Relaxed surfaces of SrIr2Si2 (I4/mmm)

Miller indices refer to the conventional cell with roughly a = 4.1 Å, c = 10.5 Å. A slab's termination, or an adsorbate's site, needn't be the most stable one. Unless it was free, the lattice is the bulk crystal's, which may come from another functional.

A (001) slab (12 Ir, 12 Si and 6 Sr atoms), relaxed in r2SCAN:
30
Lattice="5.8397 0 0 0 5.8397 0 0 0 31.0833" pbc="T T F"
Sr 0 0 7.797
Si 2.92 0 9.103
Si 0 2.92 9.104
Ir 1.466 1.466 10.318
Ir 4.373 1.466 10.318
Ir 1.466 4.373 10.318
Ir 4.373 4.373 10.318
Si 0 0 11.506
Si 2.92 2.92 11.52
Sr 2.92 0 12.927
Sr 0 2.92 12.928
Si 0 0 14.324
Si 2.92 2.92 14.334
Ir 1.458 1.46 15.542
Ir 4.382 1.46 15.542
Ir 1.458 4.38 15.542
Ir 4.382 4.38 15.542
Si 2.92 0 16.75
Si 0 2.92 16.759
Sr 0 0 18.155
Sr 2.92 2.92 18.156
Si 2.92 0 19.563
Si 0 2.92 19.577
Ir 1.466 1.454 20.765
Ir 4.373 1.454 20.765
Ir 1.466 4.386 20.765
Ir 4.373 4.386 20.765
Si 0 0 21.979
Si 2.92 2.92 21.981
Sr 0 2.92 23.286

A (001) slab (6 Ir, 6 Si and 3 Sr atoms), relaxed in r2SCAN with the first 5 atoms held:
15
Lattice="4.1293 0 0 0 4.1293 0 0 0 29.6873" pbc="T T F"
Sr 2.065 2.065 12.928
Si 0 0 14.324
Ir 2.065 0 15.542
Ir 0 2.065 15.542
Si 2.065 2.065 16.76
Sr 0 0 7.723
Si 2.065 2.065 9.045
Ir 2.065 0 10.292
Ir 0 2.065 10.292
Si 0 0 11.501
Sr 0 0 18.135
Si 2.065 2.065 19.493
Ir 2.065 0 20.67
Ir 0 2.065 20.67
Si 0 0 21.815
